Relaxed surfaces of TiSi8N12 (P21/m)

Miller indices refer to the conventional cell with roughly a = 23.2 Å, b = 2.9 Å, c = 7.7 Å, beta = 120.0°. A slab's termination, or an adsorbate's site, needn't be the most stable one. Unless it was free, the lattice is the bulk crystal's, which may come from another functional.

A (100) slab (24 N, 16 Si and 2 Ti atoms), relaxed in r2SCAN:
42
Lattice="2.9308 0 0 0 7.6491 0 0 0 34.853" pbc="T T F"
N 2.198 4.885 7.273
Ti 0.733 4.887 8.28
N 2.198 0.989 9.643
N 0.733 3.464 9.788
N 0.733 6.263 9.826
Si 0.733 1.83 9.9
Si 2.198 6.975 10.243
Si 0.733 3.862 11.411
N 0.733 2.044 11.932
N 2.198 7.297 11.998
N 2.198 4.517 12.088
Si 2.198 1.245 12.563
Si 2.198 5.959 13.055
N 0.733 5.97 13.995
N 2.198 1.295 14.299
Si 0.733 1.247 15.262
Si 0.733 5.88 15.711
N 2.198 5.059 16.179
N 0.733 2.647 16.297
N 0.733 7.514 16.312
Si 2.198 3.446 16.818
Si 0.733 0.064 18.035
N 2.198 3.644 18.541
N 2.198 0.862 18.556
N 0.733 6.1 18.674
Si 2.198 5.279 19.142
Si 2.198 2.262 19.591
N 0.733 2.215 20.554
N 2.198 5.189 20.858
Si 0.733 5.2 21.798
Si 0.733 2.265 22.29
N 0.733 6.642 22.765
N 2.198 1.466 22.921
N 0.733 3.862 22.855
Si 2.198 7.297 23.442
Si 0.733 4.183 24.61
Si 2.198 1.68 24.953
N 2.198 4.896 25.027
N 2.198 0.045 25.065
N 0.733 2.521 25.21
Ti 2.198 6.272 26.573
N 0.733 6.274 27.58

A (100) slab (24 N, 16 Si and 2 Ti atoms), relaxed in r2SCAN with the first 23 atoms held:
42
Lattice="2.9308 0 0 0 7.6491 0 0 0 33.5552" pbc="T T F"
Si 0.733 5.601 11.932
N 2.198 4.757 12.342
N 0.733 2.416 12.576
N 0.733 7.157 12.647
Si 2.198 3.19 13.084
Si 0.733 7.394 14.354
N 2.198 0.559 14.836
N 2.198 3.375 14.806
N 0.733 5.804 15.071
Si 2.198 4.964 15.502
Si 2.198 1.981 15.838
N 0.733 1.954 16.781
N 2.198 4.76 17.223
Si 0.733 4.739 18.162
Si 0.733 1.759 18.507
N 2.198 0.919 18.946
N 0.733 3.349 19.196
N 0.733 6.164 19.158
Si 2.198 6.976 19.646
Si 0.733 3.554 20.914
N 2.198 4.365 21.402
N 2.198 7.18 21.364
N 0.733 1.962 21.613
N 2.198 4.645 7.826
N 2.198 7.527 7.775
Si 0.733 3.894 7.938
N 0.733 2.269 8.153
Si 2.198 1.342 8.498
Ti 2.198 6.319 9.066
N 2.198 1.081 10.221
N 0.733 5.987 10.236
Ti 0.733 0.93 11.382
Si 2.198 1.127 22.063
Si 2.198 5.782 22.389
N 0.733 5.732 23.313
N 2.198 1.021 23.814
Si 0.733 0.689 24.776
Si 0.733 5.637 25.069
N 2.198 4.665 25.412
Si 2.198 3.033 25.554
N 0.733 2.252 25.739
N 0.733 7.083 25.79

A (10-1) slab (48 N, 32 Si and 4 Ti atoms), relaxed in r2SCAN with the first 32 atoms held:
84
Lattice="2.9308 0 0 0 20.5467 0 0 0 29.0533" pbc="T T F"
N 0.733 10.613 11.56
N 2.198 17.566 11.573
N 0.733 13.26 12.432
N 2.198 20.257 12.43
N 0.733 6.66 12.74
Si 0.733 11.619 12.979
Ti 2.198 3.186 13.072
Si 0.733 0.282 13.174
N 0.733 2.021 13.185
Si 2.198 17.203 13.269
N 2.198 15.477 13.417
Si 2.198 6.352 13.635
Si 0.733 14.553 13.585
N 2.198 11.304 13.872
N 0.733 17.796 14.005
N 2.198 4.728 14.211
N 0.733 20.442 14.842
N 2.198 7.374 15.048
N 0.733 13.865 15.182
Si 0.733 18.818 15.418
Si 2.198 10.617 15.468
N 0.733 9.692 15.636
Si 0.733 7.966 15.784
N 2.198 2.601 15.868
Si 2.198 4.34 15.879
Ti 0.733 1.437 15.981
Si 2.198 13.55 16.075
N 2.198 18.51 16.313
N 0.733 4.912 16.623
N 2.198 11.909 16.621
N 0.733 7.604 17.481
N 2.198 14.556 17.493
N 0.733 19.531 7.421
N 2.198 1.767 7.528
N 0.733 12.19 7.687
N 2.198 5.125 7.755
Ti 0.733 0.612 8.042
N 0.733 7.752 8.154
Si 2.198 3.324 8.253
Si 0.733 5.953 8.282
Si 2.198 12.009 8.38
Si 0.733 18.374 8.631
Si 2.198 8.565 8.714
N 2.198 17.435 8.914
N 2.198 10.186 9.086
N 0.733 3.312 9.187
N 0.733 5.917 10.034
N 2.198 12.903 10.023
N 0.733 19.547 10.094
Si 2.198 16.325 10.317
N 0.733 15.366 10.416
Si 0.733 4.306 10.589
N 2.198 8.203 10.711
Si 0.733 13.574 10.663
Si 2.198 10.137 10.77
Si 2.198 19.22 11.029
Si 0.733 7.239 11.099
N 2.198 4.007 11.402
N 0.733 0.615 17.652
Si 0.733 5.949 18.024
Si 2.198 17.931 17.954
Si 0.733 15.033 18.283
N 0.733 16.967 18.342
Si 2.198 11.595 18.391
Si 2.198 0.317 18.464
N 2.198 9.803 18.637
Si 0.733 8.845 18.736
N 2.198 5.623 18.959
N 0.733 12.266 19.031
N 2.198 19.252 19.019
N 2.198 1.311 19.867
N 0.733 14.983 19.967
N 0.733 7.735 20.139
Si 0.733 16.604 20.339
Si 2.198 6.796 20.422
Si 0.733 13.16 20.673
Si 0.733 1.299 20.801
Si 2.198 19.217 20.771
N 2.198 17.417 20.899
Ti 2.198 4.01 21.011
N 0.733 20.044 21.298
N 2.198 12.979 21.366
N 0.733 2.855 21.525
N 2.198 5.639 21.632

A (301) slab (72 N, 48 Si and 6 Ti atoms), relaxed in r2SCAN with the first 54 atoms held:
126
Lattice="2.9308 0 0 0 40.1445 0 0 0 26.3969" pbc="T T F"
Ti 0.733 23.668 10.984
Si 0.733 37.233 11.019
Si 0.733 10.317 11.103
N 2.198 31.155 11.185
N 0.733 35.51 11.213
N 2.198 4.206 11.262
N 0.733 8.596 11.3
N 2.198 17.438 11.349
N 0.733 21.792 11.378
Si 2.198 2.485 11.459
Si 2.198 15.714 11.543
Ti 2.198 29.279 11.578
N 0.733 1.996 12.261
N 0.733 15.218 12.346
N 0.733 28.589 12.522
Si 2.198 32.142 12.584
N 0.733 37.961 12.598
Si 2.198 5.237 12.655
N 0.733 6.184 12.696
N 0.733 11.051 12.678
Si 2.198 18.463 12.749
N 0.733 33.079 12.652
N 0.733 19.407 12.796
N 0.733 24.344 12.773
Si 0.733 34.806 12.795
Si 0.733 7.912 12.889
Si 0.733 21.142 12.973
Si 2.198 38.424 13.424
Si 2.198 11.509 13.508
N 2.198 0.014 13.601
Si 0.733 0.958 13.648
Si 2.198 24.76 13.601
N 2.198 35.221 13.624
N 2.198 8.37 13.718
N 2.198 13.237 13.701
Si 0.733 14.185 13.741
N 2.198 26.487 13.745
N 2.198 21.605 13.798
Si 0.733 27.423 13.813
N 2.198 30.977 13.874
N 2.198 4.203 14.051
N 2.198 17.425 14.135
Ti 0.733 30.287 14.819
Si 0.733 3.707 14.854
Si 0.733 16.936 14.938
N 0.733 1.983 15.048
N 2.198 37.773 15.019
N 2.198 10.825 15.097
N 0.733 15.215 15.135
N 2.198 24.056 15.184
N 0.733 28.411 15.212
Si 2.198 9.104 15.294
Si 2.198 22.333 15.378
Ti 2.198 35.898 15.413
N 2.198 24.274 7.134
N 2.198 11.487 7.684
N 2.198 38.554 7.654
N 0.733 0.979 7.76
Si 2.198 13.062 7.848
Si 2.198 40.129 7.755
N 0.733 14.053 7.887
Ti 2.198 22.869 8.23
Si 2.198 25.387 8.34
N 0.733 26.384 8.463
N 0.733 9.074 8.634
N 0.733 36.132 8.552
Si 2.198 37.142 8.579
Si 2.198 10.109 8.651
N 0.733 21.773 8.662
N 0.733 31.359 8.844
N 0.733 4.114 8.884
Si 0.733 2.315 8.959
N 0.733 17.222 8.962
Si 0.733 15.428 9.057
Si 0.733 27.862 9.211
Si 2.198 31.902 9.437
N 2.198 33.731 9.53
Si 2.198 4.843 9.61
N 2.198 6.641 9.628
Si 2.198 17.94 9.699
N 2.198 28.415 9.734
Si 0.733 34.68 9.65
N 2.198 1.938 9.811
Si 0.733 7.687 9.79
N 2.198 19.682 9.847
N 2.198 24.287 9.805
N 2.198 15.097 9.913
Si 0.733 20.678 9.976
N 2.198 10.746 10.304
N 2.198 37.713 10.258
N 0.733 8.675 16.093
N 0.733 21.853 16.139
Si 2.198 38.888 16.421
N 0.733 4.325 16.484
N 0.733 39.884 16.55
Si 2.198 11.734 16.606
N 0.733 17.484 16.586
N 0.733 35.279 16.591
Si 0.733 1.482 16.697
Si 2.198 24.886 16.747
N 0.733 31.151 16.663
N 0.733 12.781 16.768
Si 0.733 14.578 16.787
N 0.733 25.835 16.866
Si 0.733 27.664 16.96
Si 2.198 31.703 17.186
Si 2.198 3.993 17.34
N 2.198 2.199 17.435
Si 2.198 17.106 17.438
N 2.198 15.307 17.513
N 2.198 28.207 17.553
Si 0.733 9.313 17.746
N 2.198 37.793 17.735
N 2.198 10.347 17.762
Si 0.733 22.424 17.818
N 2.198 23.433 17.844
N 2.198 33.182 17.934
Si 0.733 34.179 18.057
Ti 0.733 36.697 18.167
N 2.198 5.368 18.51
Si 0.733 6.36 18.548
N 2.198 18.442 18.637
Si 0.733 19.437 18.642
N 0.733 7.934 18.713
N 0.733 21.012 18.743
N 0.733 35.292 19.263

A (001) slab (48 N, 32 Si and 4 Ti atoms), relaxed in r2SCAN:
84
Lattice="2.9308 0 0 0 23.3237 0 0 0 27.4825" pbc="T T F"
N 0.733 5.269 7.23
N 0.733 12.932 7.375
N 0.733 20.725 7.373
Si 2.198 5.281 7.951
Si 2.198 20.44 8.014
Si 2.198 12.956 8.127
N 2.198 3.851 9.116
N 0.733 9.072 9.122
N 0.733 0.83 9.208
N 2.198 6.627 9.234
N 0.733 16.706 9.285
N 2.198 19.206 9.33
Ti 2.198 2.011 9.352
Si 2.198 9.933 9.414
N 2.198 11.59 9.368
N 2.198 14.251 9.43
Si 0.733 7.379 9.672
Si 2.198 17.555 9.664
N 2.198 21.707 9.742
Si 0.733 15.032 9.868
Si 0.733 22.63 9.997
Si 2.198 20.123 10.743
Si 2.198 4.195 10.789
Si 2.198 11.929 11.025
N 2.198 2.477 11.327
N 0.733 4.889 11.418
N 0.733 7.665 11.44
N 2.198 10.067 11.381
N 2.198 17.656 11.461
N 0.733 15.288 11.615
N 0.733 12.528 11.728
N 0.733 20.317 11.687
N 0.733 23.013 11.712
Si 0.733 9.266 12.014
Si 0.733 16.951 12.1
Ti 0.733 1.507 12.177
Si 0.733 6.274 12.454
Si 0.733 13.99 12.71
Si 0.733 21.661 12.787
N 2.198 6.22 13.39
N 0.733 9.402 13.732
N 2.198 13.973 13.659
N 0.733 17.082 13.823
N 2.198 21.654 13.75
N 0.733 1.512 14.093
Si 2.198 9.395 14.696
Si 2.198 17.065 14.772
Si 2.198 1.458 15.028
Ti 2.198 6.225 15.305
Si 2.198 14.105 15.382
Si 2.198 21.789 15.468
N 2.198 8.042 15.77
N 2.198 10.739 15.796
N 2.198 18.527 15.754
N 2.198 15.768 15.867
N 2.198 0.067 16.042
N 0.733 13.4 16.021
N 2.198 2.843 16.065
N 0.733 20.989 16.102
N 0.733 5.255 16.155
Si 0.733 19.127 16.458
Si 0.733 3.537 16.694
Si 0.733 10.933 16.739
Si 2.198 8.425 17.486
Si 2.198 16.024 17.615
N 0.733 9.349 17.74
Si 2.198 0.353 17.81
Si 0.733 13.501 17.819
Ti 0.733 5.721 18.13
N 0.733 16.804 18.053
N 0.733 19.466 18.114
Si 0.733 21.122 18.069
N 0.733 1.105 18.249
N 0.733 11.849 18.153
N 2.198 14.35 18.198
N 2.198 6.902 18.274
N 0.733 3.881 18.367
N 2.198 21.984 18.36
Si 0.733 18.1 19.356
Si 0.733 2.451 19.531
Si 0.733 10.615 19.468
N 2.198 10.331 20.109
N 2.198 18.123 20.108
N 2.198 2.463 20.253

A (10-1) slab (96 N, 64 Si and 8 Ti atoms), relaxed in r2SCAN with the first 64 atoms held:
168
Lattice="5.8617 0 0 2.9308 20.5467 0 0 0 29.0533" pbc="T T F"
N 0.733 2.981 11.573
N 3.664 2.981 11.573
N 2.198 9.933 11.56
N 5.129 9.933 11.56
N 0.733 0.289 12.43
N 3.664 0.289 12.43
N 2.198 7.286 12.432
N 5.129 7.286 12.432
N 2.198 13.887 12.74
N 5.129 13.887 12.74
Si 2.198 8.928 12.979
Si 5.129 8.928 12.979
Ti 3.664 17.361 13.072
Ti 6.594 17.361 13.072
N 5.129 18.525 13.185
N 8.06 18.525 13.185
Si 5.129 20.264 13.174
Si 8.06 20.264 13.174
Si 0.733 3.343 13.269
Si 3.664 3.343 13.269
N 0.733 5.07 13.417
N 3.664 5.07 13.417
Si 2.198 5.994 13.585
Si 5.129 5.994 13.585
Si 3.664 14.195 13.635
Si 6.594 14.195 13.635
N 3.664 9.242 13.872
N 6.594 9.242 13.872
N 2.198 2.751 14.005
N 5.129 2.751 14.005
N 3.664 15.819 14.211
N 6.594 15.819 14.211
N 2.198 0.105 14.842
N 5.129 0.105 14.842
N 3.664 13.173 15.048
N 6.594 13.173 15.048
N 2.198 6.682 15.182
N 5.129 6.682 15.182
Si 2.198 1.729 15.418
Si 5.129 1.729 15.418
Si 3.664 9.93 15.468
Si 6.594 9.93 15.468
N 2.198 10.854 15.636
N 5.129 10.854 15.636
Si 2.198 12.581 15.784
Si 5.129 12.581 15.784
Si 3.664 16.206 15.879
Si 6.594 16.206 15.879
N 3.664 17.945 15.868
N 6.594 17.945 15.868
Ti 5.129 19.11 15.981
Ti 8.06 19.11 15.981
Si 3.664 6.996 16.075
Si 6.594 6.996 16.075
N 0.733 2.037 16.313
N 3.664 2.037 16.313
N 3.664 8.638 16.621
N 6.594 8.638 16.621
N 5.129 15.635 16.623
N 8.06 15.635 16.623
N 3.664 5.991 17.493
N 6.594 5.991 17.493
N 2.198 12.943 17.481
N 5.129 12.943 17.481
Ti 5.129 19.811 6.801
N 3.658 18.678 7.316
N 6.6 18.678 7.315
N 5.129 0.891 7.43
N 2.199 0.847 7.515
N 2.198 8.355 7.687
N 5.129 8.354 7.687
N 3.658 15.384 7.72
N 6.599 15.384 7.72
Ti 8.06 19.834 8.09
N 2.198 12.78 8.158
N 5.129 12.785 8.157
Si 3.674 17.19 8.173
Si 6.584 17.19 8.173
Si 2.198 14.571 8.268
Si 5.129 14.582 8.281
Si 3.664 8.529 8.384
Si 6.594 8.529 8.384
Si 5.129 2.097 8.644
Si 2.198 2.051 8.712
Si 3.665 11.975 8.725
Si 6.593 11.975 8.725
N 0.733 3.039 8.891
N 3.663 3.039 8.891
N 3.664 10.354 9.092
N 6.594 10.354 9.092
N 5.129 17.194 9.107
N 8.06 17.273 9.117
N 3.663 7.628 10.02
N 6.595 7.628 10.02
N 5.129 14.639 10.032
N 2.198 14.657 10.021
N 5.129 0.975 10.106
N 2.198 1.057 10.182
Si 0.732 4.189 10.294
Si 3.664 4.189 10.294
N 2.198 5.157 10.382
N 5.129 5.159 10.379
Si 8.06 16.287 10.55
Si 5.129 16.268 10.551
Si 2.198 6.953 10.658
Si 5.129 6.954 10.657
N 3.661 12.354 10.705
N 6.596 12.354 10.705
Si 3.663 10.412 10.775
Si 6.595 10.412 10.775
Si 0.737 1.326 11.044
Si 3.66 1.326 11.044
Si 2.198 13.331 11.091
Si 5.129 13.318 11.097
N 3.664 16.586 11.366
N 6.594 16.586 11.366
N 5.129 19.884 17.687
N 8.06 19.884 17.687
Si 0.733 2.606 17.956
Si 3.664 2.593 17.962
Si 2.202 14.598 18.009
Si 5.125 14.598 18.009
N 2.2 3.569 18.348
N 5.127 3.569 18.348
Si 2.199 5.512 18.279
Si 5.128 5.512 18.279
Si 3.664 8.97 18.395
Si 6.594 8.97 18.396
Si 3.664 20.202 18.503
Si 6.595 20.183 18.504
N 3.664 10.767 18.671
N 6.594 10.765 18.675
Si 2.197 11.734 18.759
Si 5.13 11.734 18.759
N 3.664 14.867 18.871
N 6.594 14.949 18.947
N 0.733 1.285 19.021
N 3.664 1.267 19.033
N 2.198 8.296 19.034
N 5.129 8.296 19.034
N 6.595 19.197 19.937
N 3.664 19.276 19.946
N 2.198 5.57 19.961
N 5.13 5.57 19.961
N 2.199 12.885 20.163
N 5.128 12.885 20.163
Si 2.197 3.949 20.329
Si 5.13 3.949 20.329
Si 3.663 13.873 20.341
Si 6.594 13.827 20.409
Si 2.198 7.395 20.669
Si 5.129 7.395 20.669
Si 0.733 1.342 20.772
Si 3.664 1.353 20.785
N 0.733 3.139 20.896
N 3.664 3.144 20.895
Si 5.119 19.281 20.88
Si 8.07 19.281 20.88
Ti 6.595 16.637 20.963
N 2.203 0.54 21.333
N 5.124 0.54 21.333
N 3.664 7.569 21.366
N 6.594 7.57 21.367
N 3.663 15.077 21.539
N 6.594 15.033 21.623
N 5.135 17.792 21.738
N 8.055 17.792 21.738
Ti 3.664 16.66 22.253
